Relaxed structures from a DFT study of SiO adsorbed on Ni/Si-terminated NiSi(111)

They can include metastable forms and reference structures, such as a clean host or a free molecule. Learned potentials proposed many of the starting structures, and made any amorphous part.

A slab (Ni42OSi49), relaxed in rev-vdW-DF2 with the first 51 atoms held:
92
Lattice="12.2077 0 0 -3.6401 9.4845 0 0 0 22.5" pbc="T T F"
Si 10.925 0.632 6
Si 5.643 3.794 6
Si 0.36 6.955 6
Ni 10.224 2.833 6.214
Ni 4.942 5.995 6.214
Ni -0.341 9.156 6.214
Si 5.426 0.475 6.349
Si 0.144 3.637 6.349
Si 7.069 6.798 6.349
Si 1.746 1.488 6.425
Si 8.671 4.65 6.425
Si 3.389 7.811 6.425
Ni 3.874 2.291 6.56
Ni -1.409 5.453 6.56
Ni 5.516 8.614 6.56
Si 8.455 1.331 6.774
Si 3.172 4.492 6.774
Si -2.11 7.654 6.774
Ni 6.365 2.25 7.511
Ni 1.083 5.412 7.511
Ni 8.008 8.573 7.511
Ni -0.119 1.743 7.78
Ni 6.806 4.905 7.78
Ni 1.523 8.066 7.78
Si 9.998 2.662 8.517
Si 4.716 5.824 8.517
Si -0.567 8.985 8.517
Ni 2.372 1.702 8.731
Ni 9.297 4.863 8.731
Ni 4.015 8.025 8.731
Si 6.102 0.357 8.942
Si 4.499 2.505 8.866
Si 0.82 3.518 8.942
Si -0.783 5.667 8.866
Si 7.745 6.68 8.942
Si 6.142 8.828 8.866
Ni 8.229 1.16 9.077
Ni 2.947 4.321 9.077
Ni -2.336 7.483 9.077
Si 0.603 0.2 9.291
Si 7.528 3.361 9.291
Si 2.246 6.522 9.291
Ni 10.721 1.119 10.028
Ni 5.438 4.28 10.028
Ni 0.156 7.441 10.028
Ni 4.236 0.612 10.297
Ni -1.046 3.773 10.297
Ni 5.879 6.934 10.297
Si 2.147 1.531 11.033
Si 9.072 4.692 11.033
Si 3.789 7.854 11.033
Ni 6.731 0.558 11.197
Ni 1.456 3.72 11.228
Ni 8.352 6.892 11.289
Si 8.855 1.353 11.399
Si 3.591 4.535 11.441
Si -1.707 7.664 11.416
Si 6.812 8.706 11.447
Si 5.17 2.38 11.468
Si -0.103 5.527 11.468
Ni 0.378 0.013 11.576
Ni 7.296 3.175 11.581
Ni 2.032 6.338 11.614
Si -0.316 2.228 11.779
Si 6.601 5.389 11.79
Si 1.334 8.553 11.828
Ni 9.774 3.128 12.521
Ni -0.78 9.455 12.51
Ni 4.486 6.345 12.642
Ni 3.305 2.581 12.835
Ni -1.976 5.753 12.848
Ni 4.941 8.923 12.819
Si 6.567 0.472 13.523
Si 1.252 3.363 13.607
Ni 5.715 2.538 13.745
Ni 0.364 5.619 13.723
Si 8.224 6.525 13.683
Ni 7.409 8.785 13.659
Si 7.89 3.181 13.94
Si -2.659 9.477 13.923
Si 9.553 1.228 14.013
Ni -0.464 1.802 13.964
Ni 6.439 5.007 13.978
Si 2.486 5.95 14.014
Si -1.018 7.555 14.028
Si 4.259 4.338 14.05
Ni 1.216 8.143 14.053
Si 4.158 0.878 14.262
Si -1.124 3.994 14.255
Si 5.949 7.23 14.364
Si 3.6 7.916 14.522
O 4.862 7.643 15.622

A slab (Ni42OSi49), relaxed in rev-vdW-DF2 with the first 51 atoms held:
92
Lattice="12.2077 0 0 -3.6401 9.4845 0 0 0 22.5" pbc="T T F"
Si 10.925 0.632 6
Si 5.643 3.794 6
Si 0.36 6.955 6
Ni 10.224 2.833 6.214
Ni 4.942 5.995 6.214
Ni -0.341 9.156 6.214
Si 5.426 0.475 6.349
Si 0.144 3.637 6.349
Si 7.069 6.798 6.349
Si 1.746 1.488 6.425
Si 8.671 4.65 6.425
Si 3.389 7.811 6.425
Ni 3.874 2.291 6.56
Ni -1.409 5.453 6.56
Ni 5.516 8.614 6.56
Si 8.455 1.331 6.774
Si 3.172 4.492 6.774
Si -2.11 7.654 6.774
Ni 6.365 2.25 7.511
Ni 1.083 5.412 7.511
Ni 8.008 8.573 7.511
Ni -0.119 1.743 7.78
Ni 6.806 4.905 7.78
Ni 1.523 8.066 7.78
Si 9.998 2.662 8.517
Si 4.716 5.824 8.517
Si -0.567 8.985 8.517
Ni 2.372 1.702 8.731
Ni 9.297 4.863 8.731
Ni 4.015 8.025 8.731
Si 6.102 0.357 8.942
Si 4.499 2.505 8.866
Si 0.82 3.518 8.942
Si -0.783 5.667 8.866
Si 7.745 6.68 8.942
Si 6.142 8.828 8.866
Ni 8.229 1.16 9.077
Ni 2.947 4.321 9.077
Ni -2.336 7.483 9.077
Si 0.603 0.2 9.291
Si 7.528 3.361 9.291
Si 2.246 6.522 9.291
Ni 10.721 1.119 10.028
Ni 5.438 4.28 10.028
Ni 0.156 7.441 10.028
Ni 4.236 0.612 10.297
Ni -1.046 3.773 10.297
Ni 5.879 6.934 10.297
Si 2.147 1.531 11.033
Si 9.072 4.692 11.033
Si 3.789 7.854 11.033
Ni 6.731 0.557 11.219
Ni 8.331 6.9 11.239
Ni 1.428 3.719 11.253
Si 8.859 1.317 11.417
Si 3.573 4.483 11.416
Si -1.718 7.644 11.417
Si 5.175 2.36 11.479
Si -0.133 5.535 11.49
Si 6.836 8.711 11.454
Ni 7.316 3.159 11.612
Ni 2.016 6.318 11.577
Ni -3.241 9.478 11.555
Si -0.316 2.215 11.785
Si 6.653 5.362 11.758
Si 1.345 8.546 11.773
Ni 9.786 3.101 12.504
Ni 4.502 6.268 12.519
Ni -0.782 9.447 12.543
Ni -2.06 5.755 12.839
Ni 3.296 2.58 12.852
Ni 4.991 8.889 12.852
Si 6.572 0.191 13.611
Si 1.264 3.43 13.638
Ni 5.685 2.411 13.723
Ni 0.464 5.631 13.706
Ni 7.471 8.907 13.719
Si 1.024 0.369 13.852
Ni 6.46 4.82 13.904
Si 2.626 6.298 13.921
Si 6.202 7.077 13.865
Si 9.529 1.202 14.017
Ni -0.544 1.954 13.992
Si 7.814 2.905 14.044
Si 4.245 4.342 14.032
Si -0.928 7.524 13.951
Ni 1.224 8.122 13.963
Si 4.192 0.822 14.283
Si -1.151 4.119 14.341
Si 8.942 7.335 14.348
Si 8.887 4.911 14.755
O 8.786 6.316 15.7
